Relaxed point defects in CuZn2GaTe4 (I-42m)

Each is one defect in a periodic cell, named by the atoms that it adds and removes. Nearby atoms may have rearranged, and its site needn't be the most stable one. Unless it was free, the lattice is the bulk crystal's, which may come from another functional.

Sb in place of one Te atom (Cu16Ga16SbTe63Zn32, charge -1), relaxed in r2SCAN:
128
Lattice="0 -12.1504 -12.1089 -12.1504 0 -12.1089 12.1504 0 -12.1089" pbc="T T T"
Zn -3.018 -12.136 -33.296
Te -1.553 -10.585 -31.747
Cu -3.039 -9.114 -30.262
Te -4.532 -10.606 -28.778
Te 1.542 -10.608 -28.793
Te -1.541 -7.616 -28.78
Zn 0.006 -9.117 -27.251
Zn -9.097 -12.131 -27.226
Zn 3.034 -12.144 -27.25
Zn -6.09 -9.127 -27.239
Zn -3.034 -6.072 -27.242
Te -1.491 -10.663 -25.703
Te 4.586 -10.658 -25.7
Te -7.568 -10.638 -25.693
Te -4.589 -7.564 -25.707
Te 1.489 -7.563 -25.7
Te -1.493 -4.58 -25.697
Cu -6.092 -12.148 -24.22
Cu 6.08 -12.148 -24.217
Ga -3.046 -9.116 -24.223
Ga 3.041 -9.108 -24.217
Cu 0.001 -6.07 -24.217
Ga -3.042 -3.042 -24.195
Ga -9.192 -9.19 -24.131
Sb -10.726 -10.724 -22.739
Te -4.593 -10.654 -22.728
Te 1.493 -10.656 -22.726
Te 7.576 -10.654 -22.733
Te -7.569 -7.569 -22.745
Te -1.495 -7.567 -22.731
Te 4.585 -7.563 -22.724
Te -4.593 -4.591 -22.719
Te 1.492 -4.573 -22.731
Te -1.494 -1.492 -22.738
Zn -9.17 -12.088 -21.245
Zn -3.045 -12.145 -21.194
Zn -12.089 -9.168 -21.244
Zn -6.102 -9.099 -21.193
Zn -0.005 -9.109 -21.189
Zn 6.088 -9.114 -21.193
Zn -9.098 -6.101 -21.193
Zn -3.04 -6.079 -21.185
Zn 3.034 -6.061 -21.194
Zn -6.079 -3.039 -21.184
Zn 0.01 -3.016 -21.186
Te -7.627 -10.609 -19.652
Te -10.609 -7.625 -19.651
Te -1.546 -4.524 -19.652
Te -4.524 -1.542 -19.652
Te -1.551 -10.6 -19.643
Te 4.531 -10.6 -19.648
Te -4.527 -7.628 -19.643
Te 1.548 -7.617 -19.649
Te 7.628 -7.623 -19.643
Te -7.628 -4.526 -19.643
Te 4.525 -4.521 -19.643
Te 1.565 -1.552 -19.639
Ga -6.083 -12.132 -18.176
Ga 0.002 -12.146 -18.159
Cu -9.112 -9.112 -18.176
Cu -3.038 -9.109 -18.156
Cu 3.037 -9.111 -18.167
Ga -12.133 -6.082 -18.176
Ga -6.075 -6.074 -18.168
Ga -0.003 -6.07 -18.163
Ga 6.073 -6.077 -18.169
Cu -9.11 -3.037 -18.157
Cu -3.037 -3.036 -18.17
Cu 3.036 -3.039 -18.152
Ga -6.072 -0.002 -18.162
Ga -0.006 -0.006 -18.194
Te -4.533 -10.603 -16.672
Te 1.548 -10.601 -16.672
Te -7.622 -7.621 -16.676
Te -1.543 -7.618 -16.67
Te 4.531 -7.618 -16.676
Te -10.605 -4.532 -16.672
Te -4.529 -4.527 -16.677
Te 1.543 -4.531 -16.668
Te 7.621 -4.528 -16.675
Te -7.621 -1.541 -16.67
Te -1.547 -1.545 -16.677
Te 4.533 -1.539 -16.671
Zn -3.039 -12.14 -15.135
Zn -6.074 -9.106 -15.137
Zn 0.018 -9.095 -15.118
Zn -9.108 -6.074 -15.137
Zn -3.036 -6.069 -15.136
Zn 3.024 -6.089 -15.13
Zn -12.142 -3.038 -15.136
Zn -6.071 -3.036 -15.136
Zn -0.01 -3.039 -15.138
Zn 6.079 -3.032 -15.134
Zn -3.042 -0.01 -15.138
Te -1.493 -10.66 -13.607
Te -4.584 -7.56 -13.592
Te 1.51 -7.566 -13.585
Te -7.565 -4.582 -13.592
Te -1.486 -4.588 -13.587
Te 4.588 -4.588 -13.599
Te -10.664 -1.491 -13.607
Te -4.591 -1.487 -13.587
Te 1.488 -1.49 -13.593
Te 7.57 -1.491 -13.586
Ga -3.016 -9.101 -12.111
Cu -6.074 -6.071 -12.112
Cu 0.004 -6.089 -12.111
Cu 6.071 -6.08 -12.109
Ga -9.106 -3.016 -12.111
Ga -3.042 -3.041 -12.115
Ga 3.037 -3.046 -12.115
Cu -0.001 -0.002 -12.108
Te -1.49 -7.565 -10.606
Te -4.584 -4.582 -10.617
Te 1.498 -4.591 -10.618
Te -7.568 -1.49 -10.606
Te -1.495 -1.494 -10.618
Te 4.583 -1.493 -10.621
Zn -3.035 -6.081 -9.094
Zn -6.083 -3.034 -9.095
Zn 0.006 -3.044 -9.084
Zn 3.041 -0.003 -9.08
Te -1.548 -4.53 -7.539
Te -4.532 -1.546 -7.54
Te 1.549 -1.548 -7.535
Cu -3.036 -3.035 -6.061
Te -1.547 -1.544 -4.563
Cu -0.003 0 -0.018

Sb in place of one Te atom (Cu16Ga16SbTe63Zn32, charge +1), relaxed in r2SCAN:
128
Lattice="0 -12.1504 -12.1089 -12.1504 0 -12.1089 12.1504 0 -12.1089" pbc="T T T"
Te -1.561 -10.579 -31.735
Te -4.527 -10.602 -28.781
Te 1.554 -10.6 -28.79
Te -1.537 -7.612 -28.776
Zn 3.042 -12.139 -27.251
Zn 0.014 -9.111 -27.252
Te -1.478 -10.66 -25.706
Te 4.596 -10.654 -25.703
Te -7.548 -10.649 -25.713
Te -4.582 -7.551 -25.705
Te 1.497 -7.558 -25.702
Te -1.473 -4.577 -25.701
Cu -6.079 -12.143 -24.221
Cu 0.009 -12.145 -24.22
Cu 6.082 -12.142 -24.22
Ga -3.032 -9.111 -24.234
Ga 3.049 -9.105 -24.225
Cu -6.074 -6.077 -24.212
Cu 0.01 -6.07 -24.222
Te -7.58 -7.585 -22.751
Sb -10.693 -10.695 -22.713
Te -4.58 -10.652 -22.734
Te 1.499 -10.653 -22.73
Te 7.576 -10.652 -22.735
Te -1.484 -7.563 -22.736
Te 4.594 -7.557 -22.728
Te -4.578 -4.577 -22.724
Te 1.497 -4.573 -22.736
Te -1.476 -1.475 -22.708
Zn -9.162 -12.126 -21.244
Zn -3.032 -12.142 -21.202
Zn 3.045 -12.148 -21.199
Zn 9.12 -12.125 -21.183
Zn -12.124 -9.165 -21.24
Zn -6.085 -9.107 -21.207
Zn 0.003 -9.108 -21.199
Zn 6.088 -9.109 -21.198
Zn -9.101 -6.09 -21.208
Zn -3.03 -6.081 -21.198
Zn 3.041 -6.063 -21.2
Zn 0.023 -3.03 -21.183
Te -7.63 -10.603 -19.656
Te -1.547 -10.592 -19.651
Te 4.532 -10.596 -19.653
Te -10.598 -7.633 -19.657
Te -4.521 -7.629 -19.655
Te 1.554 -7.617 -19.655
Te 7.638 -7.621 -19.65
Te -7.629 -4.524 -19.653
Te -1.55 -4.519 -19.655
Te 4.529 -4.515 -19.651
Te -4.519 -1.548 -19.655
Te 1.574 -1.562 -19.628
Ga -6.077 -12.143 -18.185
Ga 0.011 -12.142 -18.185
Ga 6.081 -12.148 -18.176
Cu -9.101 -9.105 -18.171
Cu -3.034 -9.107 -18.164
Cu 3.045 -9.105 -18.174
Ga -6.068 -6.07 -18.184
Ga 0.003 -6.069 -18.177
Ga 6.081 -6.071 -18.19
Cu -9.105 -3.036 -18.163
Cu -3.031 -3.031 -18.169
Ga 0.003 0 -18.19
Cu 9.109 -9.101 -18.147
Cu 3.052 -3.044 -18.148
Te -4.524 -10.597 -16.678
Te 1.554 -10.596 -16.682
Te -7.614 -7.616 -16.68
Te -1.544 -7.614 -16.682
Te 4.538 -7.613 -16.684
Te -10.595 -4.526 -16.676
Te -4.523 -4.523 -16.681
Te 1.551 -4.53 -16.672
Te 7.631 -4.522 -16.681
Te -7.615 -1.544 -16.681
Te -1.542 -1.542 -16.677
Te 4.539 -1.538 -16.667
Zn -3.035 -12.146 -15.155
Zn 3.061 -12.13 -15.146
Zn -6.068 -9.106 -15.143
Zn 0.021 -9.088 -15.147
Zn 6.074 -9.111 -15.147
Zn -9.106 -6.072 -15.141
Zn -3.03 -6.066 -15.142
Zn 3.04 -6.08 -15.145
Zn 9.119 -6.063 -15.146
Zn -6.065 -3.031 -15.144
Zn 0.002 -3.035 -15.144
Zn 6.089 -3.033 -15.147
Zn -3.034 -0.001 -15.142
Te -1.476 -10.644 -13.599
Te -4.583 -7.556 -13.598
Te 1.502 -7.551 -13.602
Te -7.555 -4.583 -13.6
Te -1.475 -4.586 -13.595
Te 4.602 -4.583 -13.597
Te -10.646 -1.474 -13.595
Te -4.584 -1.479 -13.594
Te 1.494 -1.482 -13.597
Te 7.573 -1.474 -13.591
Ga 2.962 -9.192 -12.113
Ga -3.025 -9.092 -12.112
Cu -6.067 -6.067 -12.113
Cu 0.011 -6.08 -12.11
Ga -9.092 -3.026 -12.113
Ga -3.029 -3.033 -12.127
Ga 3.043 -3.035 -12.124
Ga 9.123 -3.027 -12.129
Te -1.485 -7.556 -10.611
Te -4.576 -4.578 -10.626
Te 1.502 -4.582 -10.623
Te -7.553 -1.488 -10.613
Te -1.483 -1.486 -10.622
Te 4.59 -1.486 -10.627
Zn -3.033 -6.072 -9.104
Zn -6.07 -3.036 -9.104
Zn 0.011 -3.035 -9.092
Zn 6.07 -3.032 -9.087
Te -1.541 -4.522 -7.544
Te -4.519 -1.543 -7.547
Te 1.562 -1.547 -7.543
Ga 0.011 -6.081 -6.076
Cu -3.031 -3.032 -6.069
Te -1.538 -1.538 -4.571
Zn 0.005 -3.034 -3.046
Cu -0.003 0.001 -0.018

Sb in place of one Te atom (Cu16Ga16SbTe63Zn32, atomic moments summing to 0.7 μB), relaxed in r2SCAN:
128
Lattice="0 -12.1504 -12.1089 -12.1504 0 -12.1089 12.1504 0 -12.1089" pbc="T T T"
Te -1.561 -10.582 -31.737
Te -4.53 -10.602 -28.78
Te 1.549 -10.601 -28.791
Te -1.54 -7.613 -28.778
Zn 0.011 -9.111 -27.25
Zn 3.039 -12.139 -27.249
Te -1.483 -10.659 -25.707
Te 4.59 -10.654 -25.7
Te -7.554 -10.646 -25.71
Te -4.584 -7.554 -25.705
Te 1.494 -7.559 -25.701
Te -1.48 -4.575 -25.698
Cu -6.082 -12.145 -24.221
Cu 0.005 -12.147 -24.22
Cu 6.08 -12.143 -24.219
Ga -9.19 -9.191 -24.205
Ga -3.036 -9.112 -24.23
Ga 3.044 -9.105 -24.217
Cu -6.079 -6.079 -24.212
Cu 0.006 -6.07 -24.22
Sb -10.701 -10.699 -22.723
Te -4.584 -10.65 -22.733
Te 1.495 -10.654 -22.728
Te 7.574 -10.652 -22.733
Te -7.584 -7.584 -22.75
Te -1.489 -7.564 -22.735
Te 4.59 -7.558 -22.727
Te -4.583 -4.581 -22.722
Te 1.494 -4.574 -22.733
Te -1.485 -1.483 -22.708
Zn -9.166 -12.129 -21.246
Zn -3.037 -12.142 -21.198
Zn 9.119 -12.127 -21.179
Zn -12.131 -9.166 -21.243
Zn -6.09 -9.105 -21.2
Zn -0.001 -9.108 -21.194
Zn 6.085 -9.109 -21.194
Zn -9.103 -6.092 -21.201
Zn -3.033 -6.081 -21.191
Zn 3.039 -6.063 -21.196
Zn 0.021 -3.03 -21.178
Te -7.636 -10.608 -19.661
Te 4.532 -10.598 -19.651
Te -10.608 -7.635 -19.661
Te -4.526 -7.628 -19.65
Te 1.55 -7.616 -19.653
Te -1.549 -4.523 -19.652
Te -4.524 -1.546 -19.653
Te -1.549 -10.594 -19.648
Te 7.631 -7.62 -19.648
Te -7.629 -4.526 -19.65
Te 4.527 -4.518 -19.647
Te 1.569 -1.559 -19.63
Ga -6.083 -12.14 -18.18
Ga 0.008 -12.142 -18.175
Ga 6.078 -12.149 -18.167
Cu -9.107 -9.108 -18.176
Cu -3.036 -9.108 -18.161
Cu 3.042 -9.106 -18.173
Ga -6.072 -6.072 -18.174
Ga 0 -6.071 -18.167
Ga 6.077 -6.073 -18.178
Cu -9.109 -3.036 -18.162
Cu -3.033 -3.032 -18.169
Ga 0 -0.001 -18.186
Cu 9.107 -9.103 -18.149
Cu 3.046 -3.043 -18.149
Te -4.528 -10.6 -16.675
Te 1.551 -10.597 -16.679
Te -7.62 -7.619 -16.679
Te -1.546 -7.616 -16.677
Te 4.534 -7.615 -16.681
Te -10.601 -4.527 -16.675
Te -4.526 -4.525 -16.68
Te 1.546 -4.53 -16.671
Te 7.627 -4.522 -16.68
Te -7.619 -1.544 -16.677
Te -1.544 -1.542 -16.677
Te 4.536 -1.538 -16.668
Zn -3.035 -12.147 -15.145
Zn 3.059 -12.129 -15.139
Zn -6.073 -9.108 -15.139
Zn 0.02 -9.089 -15.139
Zn 6.07 -9.114 -15.141
Zn -9.108 -6.073 -15.139
Zn -3.032 -6.066 -15.138
Zn 3.035 -6.08 -15.14
Zn 9.117 -6.064 -15.141
Zn -6.067 -3.031 -15.14
Zn -0.003 -3.036 -15.14
Zn 6.086 -3.032 -15.141
Zn -3.037 -0.003 -15.14
Te -1.482 -10.641 -13.597
Te -4.584 -7.559 -13.597
Te 1.502 -7.554 -13.6
Te -7.56 -4.582 -13.599
Te -1.482 -4.583 -13.59
Te 4.596 -4.583 -13.597
Te -10.644 -1.481 -13.595
Te -4.585 -1.483 -13.591
Te 1.493 -1.484 -13.597
Te 7.573 -1.48 -13.588
Ga -3.028 -9.092 -12.105
Cu -6.07 -6.069 -12.114
Cu 0.007 -6.081 -12.111
Ga -9.094 -3.029 -12.105
Ga -3.035 -3.034 -12.115
Ga 3.04 -3.037 -12.12
Ga 9.117 -3.032 -12.113
Te -1.492 -7.553 -10.611
Te -4.581 -4.58 -10.621
Te 1.5 -4.583 -10.622
Te -7.555 -1.492 -10.612
Te -1.487 -1.487 -10.62
Te 4.587 -1.488 -10.626
Zn -3.037 -6.073 -9.095
Zn -6.075 -3.037 -9.095
Zn 0.009 -3.037 -9.088
Zn 6.068 -3.033 -9.081
Zn 3.043 0.001 -9.086
Te -1.543 -4.524 -7.543
Te -4.526 -1.542 -7.544
Te 1.556 -1.546 -7.54
Ga 0.01 -6.082 -6.071
Cu -3.033 -3.032 -6.068
Te -1.541 -1.538 -4.569
Zn 0.002 -3.033 -3.037
Cu -0.011 -0.008 -0.021

One interstitial H atom (Cu6Ga6HTe24Zn12, charge +1), relaxed in r2SCAN:
49
Lattice="3.0376 -9.1128 -6.0544 3.0376 9.1128 -6.0544 9.1128 -3.0376 6.0544" pbc="T T T"
Zn 6.081 -3.054 -9.089
Zn 9.205 -0.097 -8.982
Zn 5.974 3.141 -8.982
Te 4.513 -4.512 -7.544
Te 7.602 -1.562 -7.533
Te 4.519 1.533 -7.526
Ga 6.184 -5.971 -6.151
Cu 3.045 -3.012 -6.053
Cu 9.124 -3.026 -6.056
Ga 6.091 0.011 -6.038
Ga 12.147 -0.004 -6.019
Cu 9.112 3.036 -6.047
Ga 6.071 6.065 -6.019
H 3.742 -8.346 -5.452
Te 4.534 -1.536 -4.57
Te 10.596 -1.542 -4.56
Te 7.635 1.552 -4.563
Te 4.521 4.516 -4.565
Te 13.637 -4.567 -4.524
Te 7.65 -4.498 -4.546
Te 4.739 -7.398 -4.362
Zn 3.043 0.02 -3.055
Zn 9.13 -6.084 -3.028
Zn 6.068 -3.016 -3.021
Zn 12.121 -3.02 -3.01
Zn 9.107 0.001 -3.018
Zn 6.092 3.041 -3.036
Zn 12.133 3.032 -3.038
Zn 9.098 6.054 -3.04
Te 10.626 -10.619 -1.524
Te 7.586 -7.557 -1.46
Te 4.591 -4.56 -1.461
Te 10.653 -4.581 -1.481
Te 1.526 -1.514 -1.514
Te 7.564 -1.487 -1.484
Te 4.603 1.482 -1.503
Te 10.659 1.488 -1.487
Te 7.559 4.587 -1.484
Cu 11.845 5.786 -0.276
Ga 9.102 -3.041 -0.003
Cu 6.08 -0.001 -0.001
Cu 12.146 0.002 -0.002
Ga 9.089 3.013 -0.018
Te 10.662 -7.541 1.474
Te 7.561 -4.584 1.486
Te 4.594 -1.489 1.479
Te 10.658 -1.494 1.474
Te 7.559 1.478 1.485
Zn 9.137 0.002 2.999

One interstitial H atom (Cu6Ga6HTe24Zn12, charge -1), loosely relaxed in r2SCAN:
49
Lattice="3.0376 -9.1128 -6.0544 3.0376 9.1128 -6.0544 9.1128 -3.0376 6.0544" pbc="T T T"
Zn 6.071 -2.99 -9.094
Te 4.504 -4.514 -7.552
Te 4.574 1.522 -7.556
Te 7.673 -1.569 -7.527
Ga 6.064 -6.05 -6.076
Cu 9.202 -3.104 -6.126
Ga 6.125 -0.012 -6.074
Ga 12.142 -0.005 -6.065
Cu 3.079 3.001 -6.107
Ga 6.042 6.085 -6.057
Cu 9.089 3.048 -6.045
Te 4.532 -7.599 -4.582
Te 7.607 -4.486 -4.599
Te 4.516 -1.514 -4.586
Te 10.583 -1.547 -4.586
Te 7.583 1.582 -4.557
Te 4.516 4.532 -4.587
Te 13.734 -4.42 -4.539
Zn 3.015 0.045 -3.055
Zn 9.095 0.023 -3.069
Zn 6.07 -9.112 -3.038
Zn 3.035 -6.058 -3.046
Zn 9.053 -6.033 -3.028
Zn 6.052 -3.022 -3.046
Zn 12.127 -3.006 -3.02
Zn 6.125 3.186 -2.971
Zn 8.967 6.03 -2.967
Te 10.738 1.44 -1.598
Te 10.617 -10.674 -1.507
Te 7.539 -7.554 -1.479
Te 4.568 -4.564 -1.495
Te 10.636 -4.567 -1.497
Te 1.483 -1.469 -1.516
Te 7.55 -1.467 -1.512
Te 4.564 1.545 -1.537
Te 7.694 4.457 -1.386
Cu 6.01 0.006 -0.057
Cu 12.151 -6.055 -0.011
Ga 9.083 -3.025 -0.011
Ga 9.72 2.428 0.619
Te 10.657 -7.549 1.461
Te 7.523 -4.54 1.482
Te 4.562 -1.483 1.462
Te 10.628 -1.468 1.455
Te 7.43 1.485 1.5
H 10.605 1.513 1.579
Zn 9.106 -6.03 2.973
Zn 9.028 0.024 3.009
Cu 9.126 -2.995 6.018

One interstitial H atom (Cu6Ga6HTe24Zn12, atomic moments summing to 0.6 μB), loosely relaxed in r2SCAN:
49
Lattice="3.0376 -9.1128 -6.0544 3.0376 9.1128 -6.0544 9.1128 -3.0376 6.0544" pbc="T T T"
Zn 6.062 -3.038 -9.111
Zn 9.212 -0.047 -8.982
Zn 6.041 3.129 -8.989
Te 7.607 -1.553 -7.555
Te 4.532 1.531 -7.554
Te 4.531 -4.521 -7.547
Ga 6.184 -5.97 -6.086
Cu 3.058 -3.015 -6.059
Cu 9.162 -3 -6.099
Ga 6.091 0.007 -6.057
Cu 9.11 3.048 -6.034
Ga 6.034 6.096 -6.046
H 3.514 -8.495 -5.245
Te 13.628 -4.594 -4.589
Te 7.706 -4.446 -4.571
Te 4.538 -1.532 -4.568
Te 10.62 -1.535 -4.578
Te 7.627 1.551 -4.565
Te 4.506 4.522 -4.586
Te 4.869 -7.296 -4.249
Zn 12.15 -3.042 -3.052
Zn 9.107 -6.074 -3.021
Zn 6.08 -3.036 -3.028
Zn 3.03 0.016 -3.039
Zn 9.117 -0.008 -3.033
Zn 6.073 3.052 -3.044
Te 10.614 -10.658 -1.542
Te 10.67 -4.579 -1.492
Te 1.484 -1.511 -1.537
Te 7.567 -1.485 -1.487
Te 4.592 1.499 -1.499
Te 10.651 1.485 -1.504
Te 7.567 4.575 -1.508
Te 7.599 -7.552 -1.425
Te 4.586 -4.535 -1.434
Cu 11.885 5.833 -0.23
Ga 9.15 -9.115 0.022
Ga 9.117 -3.036 -0.01
Cu 6.053 -0.019 -0.008
Cu 12.147 -0.005 -0.033
Ga 9.052 2.973 0.003
Te 10.702 -7.563 1.476
Te 7.575 -4.578 1.481
Te 4.553 -1.486 1.472
Te 10.662 -1.483 1.469
Te 7.507 1.441 1.509
Zn 9.113 -6.103 2.993
Zn 6.048 -3.046 2.986
Zn 9.117 -0.013 3.02

One Te vacancy (Cu8Ga8Te31Zn16), relaxed in HSE06+D3(BJ):
63
Lattice="-12.0144 0 0 0 -12.0144 0 6.0072 6.0072 11.9229" pbc="T T T"
Ga -3.012 -8.994 0.001
Ga -9.039 -3.045 0
Ga -9.573 -9.177 0.524
Te -7.589 -7.527 1.413
Te -7.471 -1.502 1.418
Te -4.533 -10.519 1.454
Te -1.421 -7.55 1.452
Te -10.529 -4.561 1.467
Te -4.527 -4.591 1.45
Te -1.532 -1.503 1.5
Zn 0.5 -9.161 2.453
Zn -6.041 -8.952 2.911
Zn -0.019 -3.061 2.946
Zn -2.965 -6.07 2.975
Zn -8.92 -5.983 3.008
Zn -5.96 -3.016 2.977
Zn -2.975 0.097 3.012
Zn -8.812 -0.271 3.209
Te -1.27 1.62 4.274
Te 1.533 -7.557 4.385
Te -4.491 -7.558 4.486
Te -1.534 -4.505 4.491
Te -7.514 -4.429 4.539
Te 1.446 -1.559 4.523
Te -4.463 -1.479 4.478
Te -7.544 1.555 4.48
Cu -2.887 -9.065 5.841
Cu 2.965 -8.981 5.95
Ga 0.01 -6.058 5.904
Ga -5.983 -5.996 5.95
Cu -3.01 -2.996 5.952
Cu 2.943 -3.02 6.034
Ga -6.007 0.01 5.953
Ga -0.039 0.056 5.951
Te -7.528 -7.514 7.399
Te -1.532 -7.523 7.399
Te -4.476 -4.485 7.429
Te -7.536 -1.499 7.418
Te -1.531 -1.506 7.419
Te -4.425 1.507 7.374
Te 1.513 1.53 7.429
Te 1.425 -4.512 7.472
Zn 3.009 -5.998 8.932
Zn -5.961 -2.938 8.93
Zn -5.975 3.007 8.879
Zn -0.01 3.029 8.93
Zn -2.929 -5.942 8.971
Zn -3.023 -0.043 8.986
Zn 2.991 0.005 8.951
Zn -0.154 -3.048 9.055
Te 4.536 -4.471 10.431
Te 1.465 -1.507 10.44
Te -1.485 1.491 10.446
Te 4.512 1.534 10.426
Te -4.482 4.524 10.43
Te -4.53 -1.501 10.524
Te 1.454 4.564 10.456
Te -1.733 -4.41 10.681
Cu 5.765 5.768 11.696
Cu -0.055 -5.925 11.87
Cu -0.048 -0.046 11.904
Cu 5.956 0.023 11.878
Ga 2.954 3.004 11.906

Li in place of one Zn atom (Cu16Ga16LiTe64Zn31, charge -1), relaxed in r2SCAN:
128
Lattice="0 -12.1504 -12.1089 -12.1504 0 -12.1089 12.1504 0 -12.1089" pbc="T T T"
Zn -3.033 -12.136 -33.267
Li -0.007 -9.116 -33.289
Te -1.565 -10.616 -31.745
Ga -0.049 -12.143 -30.294
Cu -3.036 -9.131 -30.27
Te -4.533 -10.606 -28.776
Te 1.533 -10.614 -28.796
Te -1.537 -7.617 -28.796
Zn 3.022 -12.149 -27.256
Zn -0.002 -9.115 -27.265
Zn -3.028 -6.085 -27.257
Te -7.556 -10.661 -25.711
Te -1.49 -10.664 -25.707
Te 4.582 -10.667 -25.709
Te -4.588 -7.563 -25.707
Te 1.486 -7.565 -25.708
Te -1.494 -4.585 -25.705
Cu -12.138 -12.148 -24.225
Cu 6.078 -12.146 -24.217
Ga -9.124 -9.158 -24.204
Ga -3.044 -9.12 -24.228
Ga 3.042 -9.108 -24.228
Cu -0.002 -6.075 -24.223
Ga -3.03 -3.031 -24.214
Te -10.661 -10.659 -22.744
Te -4.591 -10.657 -22.726
Te 1.495 -10.657 -22.731
Te 7.576 -10.657 -22.733
Te -7.58 -7.569 -22.731
Te -1.498 -7.569 -22.731
Te 4.586 -7.568 -22.726
Te -4.588 -4.581 -22.733
Te 1.487 -4.576 -22.731
Te -1.497 -1.479 -22.729
Zn -9.139 -12.136 -21.235
Zn -6.099 -9.111 -21.192
Zn -0.002 -9.114 -21.191
Zn 6.095 -9.115 -21.192
Zn -9.124 -6.093 -21.153
Zn -3.048 -6.076 -21.191
Zn 3.037 -6.068 -21.197
Zn -0.001 -3.018 -21.191
Te -7.644 -10.605 -19.651
Te 7.64 -7.625 -19.651
Te -1.553 -4.523 -19.652
Te -1.552 -10.607 -19.646
Te 4.532 -10.599 -19.645
Te -10.593 -7.615 -19.638
Te -4.535 -7.627 -19.647
Te 1.547 -7.62 -19.647
Te -7.62 -4.521 -19.648
Te 4.524 -4.525 -19.644
Te -4.536 -1.556 -19.65
Te 1.543 -1.536 -19.646
Ga -6.085 -12.144 -18.181
Cu -9.118 -9.099 -18.162
Cu -3.042 -9.113 -18.162
Cu 3.038 -9.113 -18.162
Ga -12.105 -6.087 -18.183
Ga -6.084 -6.076 -18.164
Ga -0.008 -6.071 -18.165
Ga 6.083 -6.086 -18.181
Cu -9.111 -3.038 -18.163
Cu -3.043 -3.037 -18.165
Cu 3.028 -3.033 -18.169
Ga -6.068 -0.002 -18.165
Te -4.537 -10.609 -16.675
Te 1.542 -10.604 -16.67
Te -7.621 -7.622 -16.669
Te -1.547 -7.621 -16.67
Te 4.533 -7.618 -16.676
Te -10.606 -4.519 -16.666
Te -4.535 -4.531 -16.675
Te 1.544 -4.532 -16.671
Te 7.619 -4.535 -16.677
Te -1.548 -1.56 -16.666
Te -7.621 -1.542 -16.675
Te 4.528 -1.544 -16.677
Zn -3.035 -12.14 -15.128
Zn -6.079 -9.11 -15.141
Zn -0.003 -9.112 -15.118
Zn 6.073 -9.119 -15.139
Zn -9.114 -6.07 -15.143
Zn -3.045 -6.074 -15.133
Zn 3.029 -6.089 -15.13
Zn -6.078 -3.036 -15.137
Zn -0.007 -3.04 -15.135
Zn 6.072 -3.041 -15.14
Zn -9.11 0.001 -15.132
Zn -3.04 -0.008 -15.142
Te -1.5 -10.654 -13.585
Te -4.599 -7.566 -13.603
Te 1.495 -7.573 -13.581
Te -7.567 -4.585 -13.592
Te -1.49 -4.586 -13.598
Te 4.581 -4.589 -13.594
Te -10.665 -1.49 -13.6
Te -4.589 -1.49 -13.59
Te 1.488 -1.495 -13.592
Te 7.562 -1.492 -13.593
Ga -3.029 -9.07 -12.098
Cu -6.074 -6.073 -12.11
Cu -0.017 -6.08 -12.114
Cu 6.067 -6.082 -12.108
Ga -9.113 -3.03 -12.117
Ga -3.041 -3.046 -12.115
Ga 3.028 -3.049 -12.103
Cu -6.081 -0.002 -12.109
Cu -0.001 -0.002 -12.112
Te -1.496 -7.567 -10.635
Te -4.589 -4.578 -10.618
Te 1.493 -4.599 -10.619
Te -7.567 -1.498 -10.618
Te -1.492 -1.499 -10.621
Te 4.582 -1.495 -10.622
Zn -3.017 -6.089 -9.125
Zn -0.003 -3.059 -9.082
Zn -6.079 -3.039 -9.088
Zn 6.072 -3.039 -9.079
Zn -3.043 -0.008 -9.087
Zn 3.044 -0.001 -9.08
Te -1.547 -4.541 -7.536
Te -4.529 -1.555 -7.537
Te 1.548 -1.554 -7.542
Cu -3.032 -3.046 -6.06
Ga 0.004 -0.005 -6.055
Te -1.55 -1.544 -4.563
Zn 0.003 -3.039 -3.03

Hg in place of one Ga atom (Cu6Ga5HgTe24Zn12, charge -1), loosely relaxed in r2SCAN:
48
Lattice="3.0376 -9.1128 -6.0544 3.0376 9.1128 -6.0544 9.1128 -3.0376 6.0544" pbc="T T T"
Zn 6.111 -3.058 -9.117
Zn 6.031 3.045 -9.106
Te 4.534 -4.521 -7.554
Te 7.707 -1.641 -7.647
Te 4.431 1.625 -7.637
Ga 6.065 -6.081 -6.058
Cu 9.102 -3.068 -6.059
Ga 12.114 -0.008 -6.056
Cu 15.166 -3.035 -6.024
Hg 6.083 -0.004 -6.038
Ga 6.085 6.052 -6.044
Te 4.527 -7.62 -4.559
Te 7.603 -4.528 -4.564
Te 10.553 -1.545 -4.594
Te 4.553 4.487 -4.574
Te 13.684 -4.534 -4.548
Te 4.422 -1.653 -4.473
Te 7.725 1.635 -4.462
Zn 6.092 -9.154 -3.061
Zn 12.129 -2.996 -3.059
Zn 9.106 -6.073 -3.032
Zn 6.027 -3.066 -2.994
Zn 3.019 -0.049 -2.995
Zn 9.133 0.024 -3.007
Zn 6.123 3.046 -2.995
Te 10.653 -10.655 -1.48
Te 7.553 -7.573 -1.507
Te 4.569 -4.637 -1.463
Te 10.663 -4.571 -1.508
Te 7.582 -1.504 -1.5
Te 4.578 1.495 -1.495
Te 10.674 1.503 -1.46
Te 7.593 4.597 -1.457
Te 1.464 -1.505 -1.437
Cu 6.117 -6.067 0.022
Cu 12.119 -6.095 -0.021
Ga 9.137 -3.026 0
Cu 6.098 0.007 -0.031
Cu 12.146 0.007 0.004
Ga 9.129 3.042 0
Te 4.623 -1.494 1.449
Te 10.624 -7.562 1.452
Te 7.594 -4.562 1.49
Te 10.679 -1.493 1.501
Te 7.569 1.492 1.481
Zn 9.119 -6.075 3.031
Zn 6.08 -3.033 3.024
Zn 9.117 -0.004 3.027
